Relaxed structures from a DFT study of an N vacancy near the interface of Si4O5N2 on Si(001)

They can include metastable forms and reference structures, such as a clean host or a free molecule. Learned potentials proposed many of the starting structures, and made any amorphous part.

A periodic cell (H6N21O54Si154, charge +1), relaxed in r2SCAN:
235
Lattice="11.5491 0 0 0 11.5491 0 -0.5436 -0.5228 28.8671" pbc="T T T"
O 10.92 7.306 0.168
O 0.401 11.346 0.286
O 3.291 11.308 0.295
O 5.112 6.048 0.542
Si 10.309 11.406 0.516
Si 9.297 3.849 0.57
Si 4.541 7.564 0.595
Si 4.936 11.276 0.603
Si 2.206 3.56 0.655
Si 5.212 3.305 0.816
Si 9.471 7.457 1.011
Si 2.258 7.592 1.026
Si 1.846 11.35 1.12
O 5.606 8.118 1.696
Si 9.565 1.79 1.803
Si 5.463 5.275 1.997
Si 1.788 5.524 2.02
Si 9.556 9.581 1.977
Si 5.489 1.475 2.115
Si 1.843 1.828 2.226
Si 9.37 5.52 2.228
Si 5.549 9.675 2.242
Si 1.814 9.428 2.385
Si 7.585 1.721 3.255
Si 11.357 1.858 3.406
Si 7.375 5.618 3.402
Si 11.399 5.557 3.425
Si 7.61 9.656 3.388
Si 3.653 5.565 3.49
Si 11.341 9.455 3.526
Si 3.704 1.725 3.622
Si 3.709 9.555 3.713
Si 7.489 3.657 4.72
Si 7.494 7.613 4.703
Si 7.583 -0.062 4.816
Si 11.355 7.494 4.815
Si 11.365 11.451 4.785
Si 3.704 3.689 4.904
Si 11.376 3.701 4.856
Si 3.703 7.511 4.866
Si 3.655 11.438 5.032
Si 9.405 7.532 6.135
Si 9.477 -0.104 6.191
Si 1.75 3.684 6.228
Si 5.644 3.673 6.212
Si 9.409 3.703 6.155
Si 1.739 7.533 6.182
Si 5.64 7.556 6.185
Si 1.68 11.432 6.243
Si 5.66 11.427 6.22
Si 9.417 5.628 7.539
Si 1.712 9.474 7.531
Si 9.444 9.479 7.508
Si 1.73 1.78 7.604
Si 5.626 1.768 7.592
Si 9.451 1.796 7.567
Si 1.748 5.627 7.574
Si 5.649 5.625 7.552
Si 5.618 9.482 7.552
Si 3.681 1.754 8.921
Si 7.536 1.76 8.944
Si 3.699 5.632 8.917
Si 11.356 5.631 8.922
Si 3.65 9.495 8.872
Si 7.539 9.489 8.911
Si 11.359 9.485 8.9
Si 11.367 1.78 8.95
Si 7.534 5.629 8.951
Si -0.173 -0.161 10.308
Si 3.66 -0.169 10.285
Si 7.525 -0.16 10.321
Si -0.172 3.695 10.291
Si 3.686 3.676 10.264
Si 7.522 3.681 10.28
Si -0.172 7.586 10.271
Si 3.662 7.596 10.257
Si 7.533 7.582 10.282
Si 9.44 3.643 11.618
Si 1.771 3.659 11.637
Si 5.598 3.684 11.636
Si 9.465 7.606 11.63
Si 5.585 7.658 11.614
Si 1.763 -0.171 11.688
Si 5.566 -0.161 11.665
Si 9.458 -0.156 11.682
Si 1.748 7.56 11.657
Si 9.483 5.613 12.845
Si 5.539 5.694 12.855
Si 5.563 1.755 13.024
Si 1.756 5.587 12.966
Si 1.746 1.754 13.062
Si 9.446 1.759 13.058
Si 1.802 9.463 13.085
Si 5.616 9.523 13.116
Si 9.451 9.494 13.077
Si 7.519 5.77 14.05
Si -0.213 5.437 14.254
Si 3.693 5.673 14.316
Si -0.182 1.708 14.447
Si 7.484 1.721 14.387
Si 3.671 1.812 14.444
Si -0.154 9.419 14.408
Si 3.713 9.459 14.533
Si 7.559 9.62 14.52
Si 7.331 3.853 15.295
Si -0.126 7.361 15.537
Si 7.53 7.545 15.6
Si -0.188 -0.236 15.823
Si 3.735 -0.102 15.827
Si -0.263 3.611 15.842
Si 3.611 3.807 15.756
Si 3.733 7.474 15.881
Si 7.625 -0.02 16.066
Si 9.068 3.847 16.759
Si 5.624 4.442 16.807
Si 9.486 7.072 16.783
Si 1.684 6.881 16.937
Si 1.745 0.161 17.04
Si 5.779 6.795 16.955
H 1.73 1.659 17.085
Si 1.702 4.371 17.074
Si 5.585 -0.043 17.316
N 9.279 5.417 17.427
Si 9.681 -0.049 17.498
O 8.313 2.749 17.805
O 1.366 7.848 18.245
O 5.368 10.108 18.218
O 6.043 3.951 18.357
N 9.773 7.618 18.43
N 5.66 1.336 18.451
O 6.278 6.97 18.52
O 9.49 10.221 18.488
O 10.234 1.08 18.595
Si 6.905 2.601 18.623
O 1.974 3.707 18.567
Si 9.694 5.991 18.959
Si 1.845 -0.063 19.376
Si 9.381 8.917 19.428
O 11.126 5.426 19.475
N 3.561 -0.111 19.631
O 3.424 8.659 19.576
Si 4.433 9.935 19.556
Si 1.82 8.359 19.699
Si 4.544 1.311 19.801
Si 7.129 7.056 19.895
N 1.047 1.475 19.98
Si 1.918 3.031 20.039
N 7.795 8.661 20.026
Si 10.874 1.301 20.081
O 7.39 2.338 20.14
N 8.482 5.92 20.147
N 1.199 9.975 20.108
N 3.478 2.511 20.585
O 1.37 7.088 20.693
O 7.567 -0.289 20.817
Si 0.452 5.694 20.818
O 10.359 9.005 20.79
O 5.413 9.711 20.823
O 10.141 2.485 20.921
O 10.66 -0.008 21.024
O 1.319 4.283 20.995
H 6.141 6.83 20.951
Si 7.017 9.756 21.068
Si -0.105 10.148 21.199
Si 7.041 1.192 21.254
N 5.36 1.145 21.369
Si 9.016 5.663 21.751
N 10.759 5.903 22.036
H 2.882 0.496 22.095
Si 3.862 1.593 22.071
Si 9.249 2.673 22.28
O 8.66 4.173 22.279
O 7.986 1.665 22.483
O 8.097 6.71 22.585
O 7.316 9.293 22.608
O 0.528 10.232 22.766
O 5.614 7.457 23.348
Si 7.207 7.841 23.313
O 3.887 2.025 23.649
O 10.192 2.419 23.569
H 1.258 4.677 23.724
Si 11.02 6.186 23.706
O 11.053 7.804 24.08
Si 1.017 10.946 24.121
H 7.106 4.43 24.323
N 0.883 5.423 24.295
O 3.156 8.091 24.273
O 2.524 -0.144 24.419
O 9.685 5.675 24.477
O 0.089 0.56 24.667
Si 4.666 7.532 24.654
Si 3.603 1.03 24.929
N 7.801 7.796 24.924
Si 10.48 1.684 24.965
N 7.13 4.994 25.162
Si 8.384 6.153 25.322
O 4.949 0.265 25.372
O 4.597 6.052 25.354
Si 11.046 8.768 25.375
O 9.965 9.958 25.437
Si 2.119 8.472 25.475
O 9.231 0.898 25.612
N 5.296 8.674 25.779
O 10.996 2.798 25.99
Si 1.352 5.512 25.95
Si 6.989 8.844 26.04
N 7.298 10.548 26.008
O 3.046 1.921 26.151
Si 5.737 5.165 26.151
O 1.819 7.056 26.185
Si 8.934 10.988 26.252
O 2.482 4.446 26.374
O 2.817 9.453 26.539
Si 5.946 -0.075 26.633
N 5.106 3.681 26.765
O 10.956 7.958 26.752
N 8.882 6.244 26.94
Si 3.418 3.279 27.016
N 0.006 5.269 26.996
Si 4.332 9.161 27.11
O 6.492 1.303 27.281
Si -0.392 3.631 27.366
O 6.294 6.051 27.405
Si 10.477 6.532 27.44
O 7.366 8.402 27.561
N 5.032 10.566 27.82
O 9.236 10.959 27.836
Si 6.09 2.763 27.913
Si 7.613 6.828 27.961
O 4.205 7.922 28.122
O 0.734 2.84 28.191
O 9.899 3.639 28.336
O 7.453 3.45 28.441
H 1.201 7.31 28.533
N 3.2 2.99 28.721

A periodic cell (H6N21O54Si154, charge +1), relaxed in r2SCAN:
235
Lattice="11.5491 0 0 0 11.5491 0 -0.5436 -0.5228 28.8671" pbc="T T T"
O 10.892 7.29 0.2
O 3.195 11.237 0.219
O 0.341 11.319 0.278
O 5.079 6.031 0.536
Si 4.845 11.233 0.527
Si 10.251 11.398 0.52
Si 2.192 3.547 0.64
Si 9.286 3.832 0.567
Si 4.503 7.546 0.579
Si 5.197 3.3 0.821
Si 9.434 7.442 1.027
Si 2.225 7.578 1.04
Si 1.784 11.32 1.106
O 5.586 8.114 1.656
Si 9.534 1.779 1.81
Si 5.434 5.269 1.999
Si 1.758 5.503 2.018
Si 9.512 9.571 1.979
Si 5.439 1.434 2.069
Si 1.815 1.806 2.204
Si 9.333 5.5 2.231
Si 5.506 9.671 2.2
Si 1.773 9.414 2.393
Si 7.538 1.7 3.235
Si 11.334 1.843 3.401
Si 11.368 5.541 3.423
Si 7.341 5.608 3.405
Si 7.562 9.65 3.375
Si 3.623 5.553 3.488
Si 11.3 9.444 3.53
Si 3.676 1.705 3.602
Si 3.681 9.547 3.698
Si 7.453 3.638 4.71
Si 7.461 7.607 4.697
Si 7.551 -0.072 4.808
Si 11.326 7.481 4.812
Si 11.341 11.441 4.785
Si 3.681 3.671 4.891
Si 11.353 3.686 4.852
Si 3.678 7.504 4.858
Si 3.632 11.426 5.024
Si 9.38 3.687 6.144
Si 9.375 7.524 6.13
Si 9.449 -0.113 6.185
Si 1.728 3.671 6.222
Si 5.616 3.66 6.208
Si 1.715 7.526 6.177
Si 5.612 7.547 6.183
Si 1.659 11.422 6.239
Si 5.634 11.419 6.218
Si 5.626 5.615 7.548
Si 9.392 5.616 7.53
Si 1.693 9.466 7.529
Si 5.597 9.474 7.55
Si 9.423 9.471 7.505
Si 1.712 1.77 7.601
Si 5.605 1.759 7.592
Si 9.429 1.786 7.564
Si 1.73 5.617 7.567
Si 3.662 1.747 8.923
Si 7.517 1.753 8.944
Si 11.349 1.772 8.946
Si 3.679 5.624 8.915
Si 7.513 5.62 8.947
Si 11.336 5.623 8.913
Si 3.631 9.489 8.872
Si 7.519 9.483 8.909
Si 11.34 9.479 8.897
Si -0.187 -0.167 10.307
Si 3.647 -0.175 10.287
Si 7.51 -0.166 10.321
Si -0.186 3.689 10.287
Si 3.672 3.671 10.265
Si 7.507 3.675 10.28
Si -0.186 7.578 10.266
Si 3.648 7.589 10.255
Si 7.518 7.575 10.279
Si 9.429 3.64 11.619
Si 1.758 3.655 11.638
Si 5.586 3.68 11.638
Si 9.453 7.6 11.627
Si 5.572 7.653 11.613
Si 1.751 -0.176 11.689
Si 5.554 -0.165 11.668
Si 9.446 -0.16 11.682
Si 1.735 7.555 11.656
Si 9.475 5.61 12.846
Si 5.531 5.692 12.858
Si 5.556 1.752 13.028
Si 1.748 5.585 12.968
Si 1.739 1.751 13.063
Si 9.439 1.755 13.059
Si 1.795 9.458 13.085
Si 5.609 9.517 13.117
Si 9.443 9.489 13.076
Si 7.513 5.77 14.053
Si -0.219 5.44 14.257
Si 3.687 5.672 14.32
Si -0.188 1.706 14.449
Si 7.479 1.72 14.391
Si 3.665 1.809 14.449
Si -0.16 9.418 14.408
Si 3.708 9.455 14.536
Si 7.555 9.615 14.521
Si 7.331 3.854 15.3
Si -0.126 7.364 15.542
Si 7.533 7.542 15.606
Si -0.186 -0.239 15.825
Si 3.734 -0.106 15.831
Si -0.264 3.612 15.841
Si 3.609 3.806 15.761
Si 3.734 7.473 15.889
Si 7.629 -0.024 16.067
Si 9.073 3.853 16.762
Si 5.624 4.441 16.813
Si 9.492 7.077 16.795
Si 1.683 6.887 16.947
Si 1.747 0.154 17.048
Si 5.785 6.794 16.966
H 1.73 1.653 17.09
Si 1.698 4.376 17.074
Si 5.591 -0.048 17.316
N 9.294 5.419 17.436
Si 9.687 -0.054 17.504
O 8.32 2.75 17.802
O 5.379 10.104 18.223
O 1.369 7.853 18.257
N 5.67 1.333 18.447
O 6.048 3.947 18.361
N 9.787 7.62 18.442
O 6.3 6.966 18.527
O 9.498 10.221 18.498
O 10.243 1.082 18.591
Si 6.913 2.598 18.622
O 1.966 3.71 18.565
Si 9.714 5.992 18.967
Si 1.854 -0.066 19.387
Si 9.402 8.92 19.447
O 11.145 5.431 19.491
N 3.572 -0.113 19.631
O 3.433 8.659 19.579
Si 4.444 9.933 19.561
Si 1.829 8.364 19.712
Si 4.553 1.311 19.796
Si 7.151 7.051 19.903
N 1.056 1.475 19.982
Si 1.924 3.032 20.036
N 7.814 8.657 20.042
Si 10.883 1.301 20.079
O 7.403 2.333 20.137
N 1.214 9.979 20.133
N 8.505 5.914 20.156
N 3.488 2.515 20.569
O 1.389 7.089 20.706
O 7.573 -0.291 20.827
Si 0.473 5.696 20.833
O 10.38 9.015 20.808
O 5.425 9.706 20.829
O 10.151 2.49 20.915
O 10.663 -0.004 21.02
O 1.338 4.283 21.001
H 6.165 6.818 20.958
Si 7.029 9.752 21.078
Si -0.087 10.164 21.234
Si 7.05 1.193 21.255
N 5.368 1.154 21.366
Si 9.048 5.654 21.756
H 2.899 0.506 22.099
Si 3.868 1.612 22.059
N 10.786 5.904 22.058
Si 9.267 2.663 22.283
O 8.687 4.168 22.29
O 7.993 1.668 22.483
O 8.144 6.711 22.592
O 7.329 9.29 22.621
O 0.526 10.276 22.794
O 5.657 7.411 23.314
Si 7.244 7.831 23.313
O 3.874 2.081 23.626
O 10.214 2.382 23.563
Si 11.025 6.193 23.733
H 1.326 4.753 23.759
O 10.988 7.803 24.128
Si 1.028 10.934 24.184
H 7.126 4.405 24.327
N 0.905 5.472 24.333
O 3.192 8.054 24.293
O 2.538 -0.116 24.44
O 9.7 5.639 24.498
Si 4.708 7.479 24.613
O 0.077 0.533 24.742
Si 3.592 1.082 24.901
N 7.823 7.778 24.932
Si 10.474 1.668 24.976
N 7.147 4.966 25.168
O 4.948 0.316 25.322
O 4.617 6.006 25.321
Si 8.396 6.127 25.331
O 0.969 9.517 25.253
Si 10.928 8.747 25.423
O 9.887 9.956 25.463
O 9.195 0.907 25.611
Si 2.392 8.498 25.656
N 5.321 8.623 25.743
O 10.951 2.812 25.992
Si 1.359 5.567 25.992
Si 6.995 8.827 26.041
N 7.251 10.539 26.012
O 3.027 1.964 26.127
Si 5.749 5.135 26.147
O 1.784 7.127 26.244
Si 8.877 11.007 26.26
O 2.498 4.506 26.416
Si 5.88 -0.098 26.602
N 5.109 3.661 26.767
O 10.925 7.958 26.802
Si 3.412 3.3 27.019
N 0.004 5.282 27.017
N 8.869 6.222 26.957
Si 4.238 9.081 26.999
O 6.423 1.245 27.325
Si -0.4 3.637 27.365
O 6.278 6.039 27.401
Si 10.457 6.523 27.472
O 7.359 8.391 27.566
N 4.881 10.528 27.713
O 9.171 10.981 27.847
Si 6.075 2.735 27.92
Si 7.596 6.813 27.966
O 4.136 7.896 28.091
O 0.738 2.833 28.162
O 7.465 3.399 28.403
O 9.916 3.649 28.373
H 1.162 7.31 28.553
N 3.191 2.983 28.718

A periodic cell (H6N21O54Si154, net moment 1 μB), relaxed in r2SCAN:
235
Lattice="11.5491 0 0 0 11.5491 0 -0.5436 -0.5228 28.8671" pbc="T T T"
O 10.839 7.362 0.144
O 3.17 11.243 0.212
O 0.322 11.328 0.268
Si 4.816 11.226 0.534
Si 10.236 11.422 0.517
Si 9.281 3.828 0.563
O 5.076 6.038 0.552
Si 4.483 7.547 0.592
Si 2.184 3.562 0.66
Si 5.178 3.315 0.855
Si 9.415 7.459 1.047
Si 2.203 7.587 1.042
Si 1.762 11.329 1.1
O 5.551 8.119 1.68
Si 9.513 1.785 1.816
Si 5.428 5.283 2.023
Si 1.748 5.515 2.03
Si 9.486 9.596 1.979
Si 5.423 1.429 2.069
Si 1.797 1.813 2.204
Si 9.343 5.501 2.225
Si 5.485 9.68 2.214
Si 1.757 9.427 2.396
Si 7.519 1.712 3.231
Si 11.32 1.851 3.401
Si 7.348 5.62 3.405
Si 11.363 5.552 3.434
Si 7.545 9.659 3.38
Si 3.613 5.571 3.5
Si 11.281 9.455 3.529
Si 3.661 1.717 3.6
Si 3.661 9.563 3.708
Si 7.444 3.649 4.715
Si 7.461 7.617 4.707
Si 7.543 -0.059 4.81
Si 11.315 7.494 4.822
Si 11.33 11.45 4.79
Si 3.67 3.681 4.895
Si 11.344 3.693 4.858
Si 3.666 7.521 4.871
Si 3.622 11.443 5.031
Si 9.372 3.697 6.15
Si 9.37 7.534 6.145
Si 9.44 -0.104 6.19
Si 1.72 3.683 6.228
Si 5.608 3.677 6.211
Si 1.705 7.54 6.187
Si 5.607 7.56 6.187
Si 1.65 11.431 6.245
Si 5.627 11.432 6.222
Si 5.618 5.628 7.55
Si 9.393 5.625 7.535
Si 1.691 9.478 7.538
Si 9.42 9.483 7.51
Si 1.708 1.782 7.606
Si 5.601 1.774 7.593
Si 9.426 1.797 7.567
Si 1.724 5.628 7.571
Si 5.595 9.487 7.552
Si 3.66 1.758 8.925
Si 7.514 1.765 8.946
Si 3.675 5.638 8.92
Si 7.51 5.632 8.947
Si 11.335 5.631 8.922
Si 3.632 9.499 8.879
Si 7.518 9.496 8.913
Si 11.338 9.491 8.905
Si 11.345 1.783 8.952
Si -0.187 -0.154 10.316
Si 3.65 -0.163 10.292
Si 7.511 -0.154 10.326
Si -0.181 3.699 10.297
Si 3.673 3.683 10.269
Si 7.509 3.687 10.283
Si -0.184 7.59 10.272
Si 3.649 7.599 10.264
Si 7.52 7.586 10.281
Si 1.764 3.663 11.645
Si 5.589 3.691 11.639
Si 9.431 3.651 11.624
Si 9.455 7.614 11.628
Si 5.576 7.665 11.614
Si 1.754 -0.164 11.692
Si 5.557 -0.153 11.672
Si 9.447 -0.147 11.688
Si 1.738 7.567 11.658
Si 9.48 5.625 12.849
Si 5.538 5.704 12.858
Si 5.562 1.764 13.03
Si 1.757 5.597 12.969
Si 1.752 1.76 13.072
Si 9.444 1.766 13.066
Si 1.803 9.469 13.085
Si 5.616 9.529 13.119
Si 9.449 9.5 13.081
Si 7.518 5.784 14.058
Si -0.211 5.457 14.259
Si 3.698 5.683 14.323
Si 7.484 1.733 14.397
Si -0.15 9.431 14.41
Si -0.178 1.717 14.453
Si 3.68 1.816 14.459
Si 3.716 9.465 14.539
Si 7.561 9.626 14.527
Si 7.338 3.868 15.304
Si -0.113 7.38 15.546
Si 7.537 7.554 15.615
Si -0.168 -0.227 15.828
Si 3.755 -0.101 15.841
Si -0.25 3.628 15.837
Si 3.624 3.817 15.763
Si 3.746 7.484 15.892
Si 7.646 -0.017 16.068
Si 9.089 3.869 16.754
Si 5.638 4.454 16.821
Si 9.502 7.095 16.79
Si 1.698 6.9 16.947
Si 5.793 6.803 16.978
Si 1.767 0.166 17.053
H 1.747 1.663 17.1
Si 1.71 4.391 17.064
Si 5.616 -0.049 17.324
N 9.303 5.436 17.436
Si 9.707 -0.035 17.499
O 8.341 2.765 17.797
O 1.399 7.865 18.265
O 5.413 10.115 18.258
N 5.696 1.34 18.448
O 6.067 3.956 18.37
N 9.802 7.636 18.444
O 9.512 10.242 18.501
O 10.269 1.108 18.579
Si 6.937 2.607 18.616
O 1.974 3.724 18.556
O 6.301 6.978 18.551
Si 9.733 6.007 18.96
Si 1.88 -0.057 19.392
Si 9.432 8.941 19.448
O 11.162 5.44 19.484
O 3.458 8.67 19.612
Si 4.47 9.944 19.59
N 3.599 -0.102 19.651
Si 1.847 8.381 19.72
Si 4.58 1.325 19.793
Si 7.174 7.067 19.908
N 1.085 1.489 19.983
Si 1.954 3.043 20.024
Si 10.909 1.319 20.068
O 7.443 2.343 20.128
N 7.842 8.667 20.052
N 1.231 9.992 20.129
N 8.524 5.925 20.158
N 3.527 2.549 20.547
O 1.405 7.098 20.71
O 7.596 -0.28 20.829
Si 0.499 5.697 20.82
O 10.402 9.033 20.807
O 10.182 2.51 20.913
O 5.456 9.706 20.864
O 10.665 0.009 20.986
O 1.376 4.298 20.991
H 6.215 6.839 20.994
Si 7.063 9.765 21.082
Si 7.079 1.212 21.247
Si -0.066 10.191 21.244
N 5.402 1.184 21.361
Si 9.088 5.637 21.738
N 10.812 5.873 22.048
H 2.94 0.582 22.101
Si 3.912 1.675 22.058
Si 9.304 2.662 22.286
O 8.704 4.167 22.294
O 8.025 1.672 22.479
O 8.241 6.708 22.634
O 7.411 9.306 22.634
O 0.535 10.328 22.772
Si 7.383 7.858 23.331
O 5.838 7.384 23.454
O 3.958 2.18 23.613
O 10.245 2.38 23.563
H 1.508 5.101 23.724
Si 11.009 6.232 23.713
O 10.721 7.853 23.968
H 6.944 4.557 24.196
Si 1.045 10.906 24.216
O 2.496 0.086 24.324
O 3.264 8.017 24.296
N 0.898 5.596 24.362
O 9.74 5.575 24.544
Si 4.749 7.456 24.651
O 0.021 0.468 24.784
Si 3.566 1.18 24.871
Si 10.492 1.655 24.982
N 8.117 7.879 24.983
N 7.068 4.975 25.11
Si 9.887 8.451 25.218
O 1.203 9.582 25.165
O 4.585 5.964 25.293
O 4.886 0.365 25.352
Si 8.42 5.925 25.389
O 9.715 10.026 25.392
O 9.149 0.993 25.623
Si 2.377 8.548 25.609
N 5.391 8.555 25.794
O 10.98 2.815 25.982
Si 1.343 5.659 26.034
O 2.986 2.061 26.093
Si 7.013 8.88 26.122
N 7.194 10.582 26.056
Si 5.692 5.125 26.159
Si 8.817 -0.449 26.267
O 1.758 7.209 26.298
O 2.486 4.592 26.465
Si 5.805 -0.066 26.631
O 10.549 7.851 26.557
N 5.085 3.666 26.791
Si 3.374 3.348 27.04
N -0.027 5.295 27.018
N 8.776 6.005 27.019
Si 4.215 9.058 26.992
O 6.38 1.259 27.357
Si -0.392 3.633 27.36
O 6.214 6.064 27.381
Si 10.366 6.479 27.441
O 7.464 8.347 27.576
N 4.86 10.51 27.722
O 9.151 11.028 27.841
Si 6.049 2.751 27.958
Si 7.552 6.746 28.005
O 4.146 7.888 28.106
O 0.76 2.86 28.158
O 7.455 3.417 28.395
O 9.915 3.6 28.357
H 1.114 7.325 28.565
N 3.184 3.002 28.734

A periodic cell (H6N21O54Si154, charge +1), relaxed in HSE06:
235
Lattice="11.5491 0 0 0 11.5491 0 -0.5436 -0.5228 28.8671" pbc="T T T"
O 10.892 7.28 0.196
O 3.19 11.234 0.238
O 0.336 11.322 0.304
Si 4.837 11.228 0.537
Si 10.249 11.398 0.54
Si 2.191 3.552 0.65
Si 9.286 3.82 0.572
O 5.078 6.037 0.558
Si 4.501 7.549 0.605
Si 5.181 3.306 0.826
Si 9.439 7.438 1.023
Si 2.224 7.573 1.069
Si 1.782 11.321 1.122
O 5.582 8.118 1.678
Si 9.538 1.777 1.829
Si 5.429 5.27 2.013
Si 1.763 5.499 2.042
Si 9.515 9.565 1.99
Si 5.433 1.437 2.073
Si 1.82 1.809 2.215
Si 9.337 5.497 2.231
Si 5.502 9.673 2.216
Si 1.77 9.415 2.409
Si 7.535 1.699 3.24
Si 11.338 1.844 3.413
Si 11.367 5.538 3.433
Si 7.345 5.604 3.41
Si 7.563 9.648 3.381
Si 3.624 5.554 3.506
Si 11.298 9.443 3.544
Si 3.678 1.704 3.613
Si 3.679 9.548 3.711
Si 7.455 3.635 4.716
Si 7.463 7.605 4.701
Si 7.552 -0.073 4.812
Si 11.326 7.477 4.821
Si 11.342 11.441 4.793
Si 3.684 3.669 4.902
Si 11.354 3.686 4.863
Si 3.678 7.505 4.869
Si 3.633 11.428 5.035
Si 9.375 7.523 6.136
Si 9.45 -0.112 6.189
Si 1.731 3.671 6.229
Si 5.62 3.659 6.215
Si 9.38 3.686 6.15
Si 1.715 7.524 6.184
Si 5.616 7.547 6.188
Si 1.659 11.421 6.245
Si 5.638 11.418 6.223
Si 9.393 5.615 7.533
Si 1.695 9.466 7.533
Si 9.424 9.471 7.506
Si 1.714 1.769 7.606
Si 5.608 1.758 7.596
Si 9.43 1.786 7.568
Si 1.733 5.617 7.573
Si 5.629 5.615 7.551
Si 5.601 9.474 7.553
Si 3.664 1.746 8.924
Si 7.519 1.752 8.947
Si 11.35 1.772 8.949
Si 3.682 5.625 8.917
Si 7.515 5.621 8.949
Si 11.337 5.623 8.915
Si 3.634 9.489 8.872
Si 7.523 9.483 8.91
Si 11.342 9.479 8.898
Si -0.185 -0.167 10.307
Si 3.65 -0.175 10.287
Si 7.513 -0.167 10.323
Si -0.184 3.689 10.287
Si 3.675 3.671 10.263
Si 7.511 3.675 10.279
Si -0.184 7.579 10.264
Si 3.65 7.59 10.255
Si 7.521 7.576 10.279
Si 9.432 3.64 11.615
Si 1.761 3.656 11.635
Si 5.589 3.678 11.633
Si 9.456 7.603 11.625
Si 5.574 7.656 11.61
Si 1.753 -0.175 11.687
Si 5.557 -0.166 11.667
Si 9.449 -0.16 11.682
Si 1.736 7.557 11.653
Si 9.48 5.612 12.839
Si 5.533 5.691 12.847
Si 5.559 1.753 13.023
Si 1.752 5.587 12.962
Si 1.742 1.753 13.058
Si 9.442 1.757 13.055
Si 1.796 9.458 13.083
Si 5.612 9.517 13.115
Si 9.446 9.49 13.075
Si 7.515 5.771 14.038
Si -0.215 5.443 14.25
Si 3.693 5.671 14.309
Si -0.185 1.711 14.442
Si 7.482 1.721 14.384
Si 3.668 1.81 14.44
Si -0.158 9.42 14.406
Si 3.71 9.453 14.53
Si 7.556 9.617 14.518
Si 7.336 3.858 15.287
Si -0.122 7.364 15.539
Si 7.537 7.537 15.591
Si 3.613 3.808 15.747
Si -0.185 -0.232 15.816
Si 3.733 -0.104 15.821
Si -0.262 3.619 15.83
Si 3.744 7.466 15.876
Si 7.627 -0.02 16.06
Si 9.073 3.857 16.753
Si 5.628 4.442 16.795
Si 9.491 7.07 16.786
Si 1.695 6.882 16.933
Si 1.747 0.172 17.034
Si 5.794 6.792 16.957
H 1.731 1.672 17.057
Si 1.703 4.376 17.06
Si 5.584 -0.041 17.309
N 9.299 5.419 17.436
Si 9.686 -0.048 17.494
O 8.312 2.748 17.779
O 1.396 7.842 18.247
O 5.372 10.117 18.216
O 6.045 3.943 18.34
N 5.661 1.34 18.433
N 9.773 7.625 18.428
O 6.314 6.97 18.514
O 9.493 10.22 18.475
O 10.241 1.078 18.59
Si 6.909 2.596 18.602
O 1.964 3.715 18.552
Si 9.71 6.002 18.964
Si 1.855 -0.056 19.373
Si 9.4 8.929 19.433
O 11.139 5.45 19.493
N 3.57 -0.101 19.62
O 3.44 8.67 19.579
Si 4.444 9.947 19.556
Si 1.839 8.367 19.7
Si 4.55 1.322 19.784
Si 7.157 7.064 19.895
N 1.056 1.483 19.966
Si 1.921 3.041 20.023
N 7.817 8.67 20.037
Si 10.886 1.298 20.073
O 7.403 2.326 20.113
N 1.222 9.983 20.112
N 8.507 5.93 20.157
N 3.482 2.52 20.56
O 1.393 7.1 20.697
O 7.57 -0.287 20.844
Si 0.473 5.71 20.828
O 10.389 9.024 20.781
O 5.427 9.72 20.819
O 10.153 2.473 20.923
H 6.165 6.837 20.948
O 10.681 -0.006 21.012
O 1.337 4.296 20.984
Si 7.027 9.757 21.077
Si 7.044 1.202 21.242
Si -0.074 10.162 21.217
N 5.364 1.169 21.347
Si 9.053 5.665 21.755
Si 3.865 1.613 22.046
H 2.901 0.504 22.085
N 10.79 5.922 22.057
Si 9.265 2.662 22.283
O 8.709 4.173 22.278
O 7.975 1.691 22.471
O 8.133 6.705 22.593
O 7.317 9.28 22.615
O 0.538 10.267 22.779
O 5.647 7.411 23.319
Si 7.231 7.826 23.31
O 3.882 2.069 23.616
O 10.189 2.369 23.575
H 1.34 4.787 23.747
Si 11.021 6.203 23.734
O 10.979 7.809 24.138
Si 1.027 10.924 24.173
H 7.13 4.398 24.336
N 0.895 5.476 24.336
O 3.194 8.042 24.307
O 2.526 -0.105 24.43
O 9.694 5.649 24.488
Si 4.709 7.473 24.625
O 0.059 0.51 24.724
Si 3.592 1.079 24.894
N 7.807 7.776 24.93
Si 10.467 1.649 24.98
N 7.151 4.963 25.173
O 0.973 9.51 25.249
O 4.934 0.298 25.329
O 4.63 6.002 25.33
Si 8.392 6.132 25.326
Si 10.933 8.744 25.436
O 9.883 9.941 25.499
O 9.197 0.89 25.628
Si 2.392 8.486 25.666
N 5.314 8.618 25.758
O 10.961 2.783 26
Si 1.353 5.56 25.992
Si 6.988 8.823 26.047
N 7.245 10.534 26.029
O 3.039 1.971 26.117
Si 5.758 5.131 26.155
O 1.786 7.115 26.252
Si 8.873 10.998 26.285
O 2.494 4.501 26.409
Si 5.866 -0.107 26.61
N 5.11 3.663 26.777
O 10.944 7.946 26.806
N 8.875 6.23 26.948
Si 3.412 3.302 27.017
N -0.003 5.267 27.013
Si 4.234 9.071 27.015
O 6.394 1.239 27.33
Si -0.408 3.624 27.366
O 6.291 6.028 27.41
Si 10.46 6.516 27.47
O 7.358 8.384 27.566
N 4.87 10.52 27.725
Si 6.061 2.728 27.93
O 9.163 10.978 27.871
Si 7.606 6.811 27.961
O 4.123 7.901 28.117
O 0.722 2.839 28.188
O 7.451 3.369 28.433
O 9.894 3.634 28.354
H 1.166 7.286 28.576
N 3.183 2.991 28.716
